Relaxed surfaces of FePt5Ga2 (Cmmm)

Miller indices refer to the conventional cell with roughly a = 7.7 Å, b = 7.9 Å, c = 4.0 Å. A slab's termination, or an adsorbate's site, needn't be the most stable one. Unless it was free, the lattice is the bulk crystal's, which may come from another functional.

A (221) slab (10 Fe, 20 Ga and 50 Pt atoms), relaxed in r2SCAN:
80
Lattice="9.5504 0 0 -0.2832 10.98 0 0 0 23.4403" pbc="T T F"
Ga 3.987 1.858 7.102
Ga 3.845 7.347 7.102
Fe 6.52 0.266 7.209
Pt 1.579 3.083 7.235
Ga 8.831 4.238 7.228
Fe 6.378 5.756 7.209
Pt 1.438 8.573 7.235
Ga 8.69 9.728 7.228
Pt 8.831 1.435 7.261
Pt 6.42 3.036 7.273
Pt 4.105 4.545 7.349
Pt 8.689 6.925 7.261
Pt 6.279 8.526 7.273
Pt 3.964 10.035 7.349
Pt 1.808 0.356 7.355
Pt 1.667 5.846 7.355
Pt 5.462 1.291 9.309
Pt 5.32 6.781 9.309
Fe 3.206 0.104 9.448
Ga 0.75 1.625 9.389
Fe 3.065 5.594 9.448
Ga 0.608 7.115 9.389
Pt 7.96 0.031 9.486
Pt 7.894 2.784 9.535
Pt 3.15 2.884 9.497
Ga 5.559 4.092 9.547
Pt 7.818 5.521 9.486
Pt 7.752 8.274 9.535
Pt 3.008 8.374 9.497
Ga 5.418 9.582 9.547
Pt 0.782 4.339 9.629
Pt 0.64 9.829 9.629
Pt 2.265 1.211 11.566
Ga 7.045 1.464 11.617
Pt 2.123 6.701 11.566
Ga 6.904 6.954 11.617
Fe 0 0 11.72
Pt 4.775 0 11.72
Pt -0.071 2.745 11.72
Pt 4.704 2.745 11.72
Fe -0.142 5.49 11.72
Pt 4.634 5.49 11.72
Pt -0.212 8.235 11.72
Pt 4.563 8.235 11.72
Ga 2.363 4.026 11.823
Ga 2.222 9.516 11.823
Pt 7.144 4.279 11.875
Pt 7.002 9.769 11.875
Pt 8.627 1.151 13.811
Pt 8.485 6.641 13.811
Ga 3.85 1.398 13.894
Pt 6.259 2.606 13.944
Pt 1.515 2.706 13.905
Ga 3.708 6.888 13.894
Pt 6.117 8.096 13.944
Pt 1.374 8.196 13.905
Fe 6.202 5.386 13.992
Pt 1.449 5.459 13.954
Pt 1.308 10.949 13.954
Fe 6.061 10.876 13.992
Ga 8.659 3.865 14.051
Pt 3.947 4.199 14.131
Ga 8.517 9.355 14.051
Pt 3.805 9.689 14.131
Pt 5.303 0.945 16.091
Pt 7.6 5.134 16.085
Pt 5.162 6.435 16.091
Pt 7.459 10.624 16.085
Ga 0.578 1.252 16.213
Pt 7.83 2.407 16.205
Pt 2.989 2.454 16.167
Pt 0.578 4.055 16.179
Fe 2.889 5.224 16.231
Ga 0.436 6.742 16.213
Pt 2.847 7.944 16.167
Pt 7.688 7.897 16.205
Pt 0.436 9.545 16.179
Fe 2.747 10.714 16.231
Ga 5.422 3.632 16.339
Ga 5.281 9.122 16.339

A (311) slab (10 Fe, 20 Ga and 50 Pt atoms), relaxed in r2SCAN:
80
Lattice="9.5504 0 0 -3.4173 12.0126 0 0 0 25.1389" pbc="T T F"
Pt 1.212 0.115 7.448
Pt 8.212 1.068 7.742
Fe 3.436 1.285 7.718
Ga 0.881 2.641 7.918
Pt 5.746 2.315 8.114
Ga 3.979 8.614 8.105
Pt 8.103 3.615 8.456
Pt 3.266 3.692 8.58
Pt 1.515 9.356 8.578
Pt 6.222 9.735 8.616
Ga -0.786 10.459 8.711
Ga 5.68 4.749 8.89
Pt 3.775 10.952 9.086
Pt 0.917 4.914 9.209
Fe 3.185 6.166 9.348
Pt 1.274 11.961 9.448
Fe 9.526 0.036 9.597
Pt -1.658 6.024 9.589
Pt 5.454 7.251 9.687
Ga 0.537 7.373 9.693
Pt 2.23 1.214 9.938
Ga 7.077 1.396 10.055
Pt -1.597 8.615 10.366
Pt 4.63 2.468 10.603
Pt -0.098 2.584 10.623
Pt 3.104 8.649 10.584
Ga 2.356 3.726 11.066
Pt 7.08 3.84 11.154
Ga 5.518 9.648 11.153
Pt 0.708 9.912 11.275
Pt 4.647 5.135 11.409
Fe -0.192 5.139 11.513
Pt -1.825 11.046 11.641
Fe 2.953 11.072 11.599
Pt 2.114 6.334 11.746
Pt 8.609 0.176 11.912
Ga 3.851 0.434 11.984
Ga 6.924 6.618 11.97
Pt 1.496 1.633 12.57
Pt 6.271 1.634 12.569
Pt -0.212 7.64 12.569
Pt 4.564 7.64 12.569
Ga 8.692 2.835 13.154
Pt 3.933 3.092 13.226
Ga 2.202 8.663 13.168
Pt -2.538 8.947 13.393
Pt 1.4 4.234 13.497
Fe 6.173 4.209 13.539
Fe -0.232 10.142 13.625
Pt 4.479 10.146 13.729
Pt -1.133 5.369 13.864
Ga 3.608 5.633 13.985
Pt 2.046 11.441 13.986
Ga -2.781 11.555 14.072
Pt 3.091 0.684 14.516
Pt 7.913 0.8 14.534
Pt 6.022 6.633 14.555
Pt 1.173 6.666 14.771
Ga 5.466 1.872 15.083
Pt 0.763 2.055 15.202
Ga -0.963 7.908 15.443
Fe 3.018 3.232 15.541
Pt 3.671 8.03 15.451
Pt 1.233 9.257 15.549
Pt 7.852 3.319 15.69
Fe 5.94 9.115 15.791
Pt -1.341 10.367 15.929
Pt 5.351 4.329 16.053
Ga 3.446 10.532 16.248
Ga 0.362 4.822 16.427
Pt 2.903 5.546 16.522
Pt 7.612 5.924 16.561
Pt 5.86 11.589 16.559
Pt 1.022 11.665 16.683
Pt 6.797 0.952 17.024
Ga 5.147 6.667 17.033
Ga 2.112 0.626 17.221
Fe -0.445 1.984 17.422
Pt 4.331 2.2 17.396
Pt 1.78 3.152 17.689
